Relaxed surfaces of ZrTi2O2 (Cmmm)

Miller indices refer to the conventional cell with roughly a = 4.8 Å, b = 8.5 Å, c = 3.0 Å. A slab's termination, or an adsorbate's site, needn't be the most stable one. Unless it was free, the lattice is the bulk crystal's, which may come from another functional.

A (130) slab (12 O, 12 Ti and 6 Zr atoms), relaxed in r2SCAN with the first 10 atoms held:
30
Lattice="3.0393 0 0 0 8.4824 0 0 0 28.0779" pbc="T T F"
Ti 1.52 6.157 12.247
Zr 0 0.49 12.27
Ti 1.52 3.305 12.292
O 0 4.731 12.27
O 0 6.913 13.457
O 0 0.613 14.644
Ti 1.52 2.039 14.621
Zr 0 4.854 14.644
Ti 1.52 7.669 14.666
O 0 2.794 15.83
O 0 4.485 7.27
Ti 1.52 5.891 7.529
Zr 0 0.243 7.626
Ti 1.52 3.137 7.594
O 0 6.631 8.718
O 0 0.369 9.869
Ti 1.52 1.83 9.871
Zr 0 4.614 9.916
Ti 1.52 7.402 9.911
O 0 2.545 11.083
Ti 1.52 3.503 17.032
O 0 4.962 17.028
Ti 1.52 6.417 16.982
Zr 0 0.752 17.059
O 0 7.193 18.147
Zr 0 5.015 19.28
Ti 1.52 7.871 19.322
Ti 1.52 2.297 19.486
O 0 0.793 19.567
O 0 3.289 20.344

A (130) slab (24 O, 24 Ti and 12 Zr atoms), relaxed in r2SCAN:
60
Lattice="3.0393 0 0 0 16.9647 0 0 0 29.2422" pbc="T T F"
O 0 14.873 7.736
O 0 8.881 8.414
O 0 0.408 8.519
Ti 1.52 15.863 8.589
Ti 1.52 1.806 8.738
Ti 1.52 10.291 8.713
Zr 0 4.658 8.791
Ti 1.52 7.533 8.758
Zr 0 13.136 8.794
O 0 2.544 9.882
O 0 10.965 9.93
Zr 0 0.463 11.004
O 0 4.753 11.034
Ti 1.52 6.216 11.041
O 0 13.213 11.046
Ti 1.52 14.67 11.039
Ti 1.52 3.292 11.064
Zr 0 8.991 11.11
Ti 1.52 11.767 11.104
O 0 15.394 12.236
O 0 6.912 12.26
O 0 0.607 13.417
Ti 1.52 2.028 13.395
Zr 0 4.857 13.414
O 0 9.101 13.43
Ti 1.52 10.533 13.442
Zr 0 13.342 13.446
Ti 1.52 7.674 13.474
Ti 1.52 16.155 13.452
O 0 2.793 14.599
O 0 11.278 14.643
Zr 0 0.73 15.796
Ti 1.52 3.538 15.801
O 0 4.97 15.813
Ti 1.52 6.397 15.768
Zr 0 9.214 15.829
Ti 1.52 12.043 15.847
O 0 13.465 15.825
Ti 1.52 14.881 15.79
O 0 7.159 16.982
O 0 15.642 17.006
Ti 1.52 2.305 18.139
Zr 0 5.08 18.133
O 0 0.859 18.197
Ti 1.52 7.856 18.201
O 0 9.318 18.208
Ti 1.52 10.78 18.178
Zr 0 13.608 18.238
Ti 1.52 16.366 18.203
O 0 3.107 19.312
O 0 11.527 19.36
Zr 0 0.936 20.448
Ti 1.52 3.78 20.529
Ti 1.52 6.539 20.484
Zr 0 9.413 20.451
Ti 1.52 12.266 20.504
O 0 13.663 20.723
Ti 1.52 15.173 20.653
O 0 5.191 20.828
O 0 16.163 21.507

A (111) slab (12 O, 12 Ti and 6 Zr atoms), relaxed in r2SCAN with the first 10 atoms held:
30
Lattice="4.7537 0 0 -2.1582 5.2132 0 0 0 28.9853" pbc="T T F"
O 1.516 3.39 12.439
Ti 0.27 1.941 13.27
O -1.94 5.111 13.673
Zr 0.437 5.111 13.673
Ti 2.763 3.067 14.077
O 1.516 1.618 14.908
Ti 0.27 0.169 15.739
Zr 0.437 3.339 16.143
O 2.814 3.339 16.143
Ti 2.763 1.295 16.547
O 3.35 1.69 7.725
Ti 2.431 0.229 8.427
O 0.329 3.414 8.648
Zr 2.635 3.384 8.761
Ti 0.13 1.426 9.125
O 1.494 5.192 10.001
Ti 0.269 3.688 10.789
O 0.24 1.659 11.202
Zr 2.597 1.672 11.22
Ti -1.986 4.824 11.589
O -0.647 5.071 17.389
Ti 2.873 3.618 18.209
Zr 0.428 1.549 18.623
O 2.842 1.584 18.591
Ti 0.622 4.751 19.017
O -0.66 3.318 19.86
Ti 2.827 1.737 20.651
Zr -1.768 4.926 21.024
O 0.717 5.019 21.243
Ti 0.626 2.988 21.345

A (010) slab (16 O, 16 Ti and 8 Zr atoms), relaxed in r2SCAN:
40
Lattice="4.9675 0 0 0 6.0787 0 0 0 31.213" pbc="T T F"
O 1.475 0 7.691
O 3.493 3.039 7.691
Ti 2.484 1.52 8.243
Ti 2.484 4.559 8.243
Zr 0.122 0 9.475
Zr 4.845 3.039 9.475
Ti 2.484 1.52 10.858
Ti 2.484 4.559 10.858
O 1.205 0 11.515
O 3.762 3.039 11.515
O 3.697 0 11.578
O 1.271 3.039 11.578
Ti 0 1.52 12.246
Ti 0 4.559 12.246
Zr 2.497 0 13.581
Zr 2.471 3.039 13.581
Ti 0 1.52 14.903
Ti 0 4.559 14.903
O 1.23 0 15.622
O 3.714 0 15.591
O 1.254 3.039 15.591
O 3.738 3.039 15.622
Ti 2.484 1.52 16.31
Ti 2.484 4.559 16.31
Zr 0.013 0 17.632
Zr 4.955 3.039 17.632
Ti 2.484 1.52 18.967
Ti 2.484 4.559 18.967
O 1.213 0 19.635
O 3.754 3.039 19.635
O 3.689 0 19.698
O 1.279 3.039 19.698
Ti 0 1.52 20.355
Ti 0 4.559 20.355
Zr 2.606 0 21.738
Zr 2.362 3.039 21.738
Ti 0 1.52 22.97
Ti 0 4.559 22.97
O 3.958 0 23.522
O 1.009 3.039 23.522

A (110) slab (8 O, 8 Ti and 4 Zr atoms), relaxed in r2SCAN with the first 10 atoms held:
20
Lattice="3.0393 0 0 0 4.7537 0 0 0 30.517" pbc="T T F"
Ti 1.52 0.27 11.736
O 0 1.516 12.428
Ti 1.52 2.763 13.121
Zr 0 0.437 14.546
O 0 2.814 14.546
Ti 1.52 2.865 15.971
O 0 4.112 16.664
Ti 1.52 0.605 17.356
O 0 0.656 18.781
Zr 0 3.033 18.781
Ti 1.52 2.519 7.742
O 0 3.695 8.076
Ti 1.52 0.2 8.843
O 0 0.2 10.302
Zr 0 2.583 10.347
Ti 1.52 0.704 20.192
O 0 1.973 20.904
Ti 1.52 3.204 21.643
Zr 0 0.784 22.8
O 0 3.443 22.965
